Relaxed structures: F-43m AlP(110) on Fm-3m LiF(100)

3 cells of AlP(110) on 8 of LiF(100), with [001] along [011]; the film is strained by +2.7% and −3.2% in the plane and −0.3% along its normal. The learned potential PET-MAD placed the film on the substrate, for up to three pairs of terminations. DFT then relaxed up to 6 Å on each side of the interface, with the rest of the substrate held and the rest of the film rigid, and the same atoms of each slab alone.

The interface (30 Al, 72 F, 72 Li and 30 P atoms), relaxed in r2SCAN+rVV10:
204
Lattice="5.6093 0 0 0 11.2186 0 0 0 50.4" pbc="T T F"
F 1.407 1.402 7.111
F 4.212 1.402 7.111
F 1.407 4.207 7.111
F 4.212 4.207 7.111
F 1.407 7.011 7.111
F 4.212 7.011 7.111
F 1.407 9.816 7.111
F 4.212 9.816 7.111
Li 0.002 2.803 7.193
Li 2.806 2.803 7.193
Li 0.002 5.607 7.193
Li 2.806 5.607 7.193
Li 0.002 8.412 7.193
Li 2.806 8.412 7.193
Li 0.002 11.217 7.193
Li 2.806 11.217 7.193
F 0.003 0 9.137
F 2.807 0 9.137
Li 1.407 1.404 9.127
Li 4.211 1.404 9.127
F 0.003 2.804 9.137
F 2.807 2.804 9.137
Li 1.407 4.209 9.127
Li 4.211 4.209 9.127
F 0.003 5.609 9.137
F 2.807 5.609 9.137
Li 1.407 7.013 9.127
Li 4.211 7.013 9.127
F 0.003 8.413 9.137
F 2.807 8.413 9.137
Li 1.407 9.818 9.127
Li 4.211 9.818 9.127
Li 0 0 11.126
Li 2.805 0 11.126
F 1.402 1.402 11.126
F 4.207 1.402 11.126
Li 0 2.805 11.126
Li 2.805 2.805 11.126
F 1.402 4.207 11.126
F 4.207 4.207 11.126
Li 0 5.609 11.126
Li 2.805 5.609 11.126
F 1.402 7.012 11.126
F 4.207 7.012 11.126
Li 0 8.414 11.126
Li 2.805 8.414 11.126
F 1.402 9.816 11.126
F 4.207 9.816 11.126
F 0 0 13.11
F 2.805 0 13.11
Li 1.402 1.402 13.11
Li 4.207 1.402 13.11
F 0 2.805 13.11
F 2.805 2.805 13.11
Li 1.402 4.207 13.11
Li 4.207 4.207 13.11
F 0 5.609 13.11
F 2.805 5.609 13.11
Li 1.402 7.012 13.11
Li 4.207 7.012 13.11
F 0 8.414 13.11
F 2.805 8.414 13.11
Li 1.402 9.816 13.11
Li 4.207 9.816 13.11
Li 0 0 15.093
Li 2.805 0 15.093
F 1.402 1.402 15.093
F 4.207 1.402 15.093
Li 0 2.805 15.093
Li 2.805 2.805 15.093
F 1.402 4.207 15.093
F 4.207 4.207 15.093
Li 0 5.609 15.093
Li 2.805 5.609 15.093
F 1.402 7.012 15.093
F 4.207 7.012 15.093
Li 0 8.414 15.093
Li 2.805 8.414 15.093
F 1.402 9.816 15.093
F 4.207 9.816 15.093
F 0 0 17.076
F 2.805 0 17.076
Li 1.402 1.402 17.076
Li 4.207 1.402 17.076
F 0 2.805 17.076
F 2.805 2.805 17.076
Li 1.402 4.207 17.076
Li 4.207 4.207 17.076
F 0 5.609 17.076
F 2.805 5.609 17.076
Li 1.402 7.012 17.076
Li 4.207 7.012 17.076
F 0 8.414 17.076
F 2.805 8.414 17.076
Li 1.402 9.816 17.076
Li 4.207 9.816 17.076
F 4.199 1.424 19.033
F 4.195 6.989 19.037
Li 2.795 0.005 19.065
Li 5.603 0.003 19.065
F 1.411 1.42 19.073
Li 0.026 2.813 19.076
Li 2.792 2.814 19.057
F 1.431 4.207 19.098
F 4.194 4.207 19.067
Li 0.025 5.6 19.076
Li 2.789 5.598 19.058
F 1.41 6.995 19.075
Li 2.795 8.409 19.07
Li 5.601 8.412 19.067
F 1.389 9.816 19.066
F 4.2 9.816 19.054
Li 4.22 1.42 20.916
Li 4.215 6.989 20.92
F 2.817 0.043 21.03
F 5.555 0.047 21.046
F 5.593 2.806 21.032
Li 4.269 4.207 20.993
F 5.591 5.605 21.028
F 2.813 8.368 21.043
F 5.549 8.369 21.048
Li 1.39 9.822 21.012
Li 1.377 1.407 21.132
Li 1.368 7.004 21.131
Li 4.159 9.821 21.073
Li 1.325 4.202 21.247
F 2.911 2.808 21.254
F 2.9 5.601 21.267
F 1.303 9.82 22.858
F 1.428 1.309 23.021
F 1.393 7.104 23.022
F 4.156 9.824 22.953
F 1.453 4.174 23.144
Li 0.017 8.525 23.081
Li 0.033 11.143 23.103
Li 2.569 2.731 23.219
Li 2.511 5.653 23.23
Li 2.621 8.6 23.281
Li 2.633 11.035 23.285
Li 0.42 2.699 24.213
Li 0.366 5.911 24.3
F 4.744 0.952 24.402
F 4.773 7.543 24.445
F 4.798 4.272 24.536
P 2.613 9.861 25.715
P 2.459 2.402 25.833
P 2.459 6.102 25.837
Al 3.89 0.58 25.974
Al 3.886 7.929 25.995
Al 3.814 4.25 26.07
Al 1.27 9.863 27.669
P 5.42 0.506 27.757
Al 1.203 2.391 27.802
P 5.379 4.251 27.821
Al 1.202 6.112 27.807
P 5.422 8 27.769
Al 4.024 0.494 29.694
P 2.593 2.37 29.717
Al 3.996 4.251 29.735
P 2.594 6.134 29.719
Al 4.022 8.012 29.699
P 2.57 9.863 29.676
P 5.396 0.512 31.633
Al 1.21 2.381 31.633
P 5.396 4.252 31.633
Al 1.21 6.121 31.633
P 5.396 7.991 31.633
Al 1.21 9.861 31.633
Al 4.015 0.512 33.558
P 2.591 2.382 33.558
Al 4.015 4.251 33.558
P 2.591 6.122 33.558
Al 4.015 7.991 33.558
P 2.591 9.861 33.558
P 5.396 0.512 35.484
Al 1.21 2.381 35.484
P 5.396 4.252 35.484
Al 1.21 6.121 35.484
P 5.396 7.991 35.484
Al 1.21 9.861 35.484
Al 4.015 0.512 37.409
P 2.591 2.382 37.409
Al 4.015 4.251 37.409
P 2.591 6.122 37.409
Al 4.015 7.991 37.409
P 2.591 9.861 37.409
P 5.372 0.514 39.349
Al 1.197 2.384 39.309
P 5.372 4.254 39.349
Al 1.197 6.123 39.309
P 5.372 7.993 39.349
Al 1.197 9.863 39.309
P 2.59 2.381 41.242
P 2.59 6.12 41.242
P 2.59 9.86 41.242
Al 4.018 0.51 41.336
Al 4.018 4.25 41.336
Al 4.018 7.99 41.336
Al 0.794 2.381 42.722
Al 0.794 6.12 42.722
Al 0.794 9.86 42.722
P 5.252 0.51 43.351
P 5.252 4.249 43.351
P 5.252 7.989 43.351

The strained slab of F-43m AlP(110) alone (30 Al and 30 P atoms), relaxed in r2SCAN+rVV10:
60
Lattice="5.6093 0 0 0 11.2186 0 0 0 30.72" pbc="T T F"
P 2.44 2.373 6.53
P 2.441 6.113 6.531
P 2.442 9.853 6.531
Al 3.594 0.506 7.159
Al 3.592 4.245 7.16
Al 3.593 7.984 7.161
Al 1.206 2.374 8.544
Al 1.206 6.114 8.545
Al 1.206 9.854 8.545
P 5.389 0.506 8.641
P 5.389 4.245 8.64
P 5.389 7.985 8.641
P 2.56 2.379 10.531
P 2.561 6.117 10.531
P 2.56 9.857 10.531
Al 3.994 0.509 10.573
Al 3.994 4.246 10.572
Al 3.995 7.987 10.572
P 5.389 0.507 12.472
Al 1.204 2.376 12.472
P 5.389 4.247 12.472
Al 1.204 6.116 12.472
P 5.389 7.986 12.472
Al 1.204 9.855 12.472
Al 4.008 0.506 14.397
P 2.585 2.377 14.397
Al 4.008 4.246 14.397
P 2.585 6.116 14.397
Al 4.008 7.985 14.397
P 2.585 9.856 14.397
P 5.389 0.507 16.323
Al 1.204 2.376 16.323
P 5.389 4.247 16.323
Al 1.204 6.116 16.323
P 5.389 7.986 16.323
Al 1.204 9.855 16.323
Al 4.008 0.506 18.248
P 2.585 2.377 18.248
Al 4.008 4.246 18.248
P 2.585 6.116 18.248
Al 4.008 7.985 18.248
P 2.585 9.856 18.248
Al 1.191 2.378 20.148
Al 1.191 6.118 20.148
Al 1.191 9.857 20.148
P 5.365 0.509 20.188
P 5.365 4.248 20.188
P 5.365 7.988 20.188
P 2.584 2.375 22.081
P 2.584 6.115 22.081
P 2.584 9.854 22.081
Al 4.011 0.505 22.175
Al 4.011 4.245 22.175
Al 4.011 7.984 22.175
Al 0.787 2.376 23.561
Al 0.787 6.115 23.561
Al 0.787 9.854 23.561
P 5.245 0.504 24.19
P 5.245 4.244 24.19
P 5.245 7.983 24.19
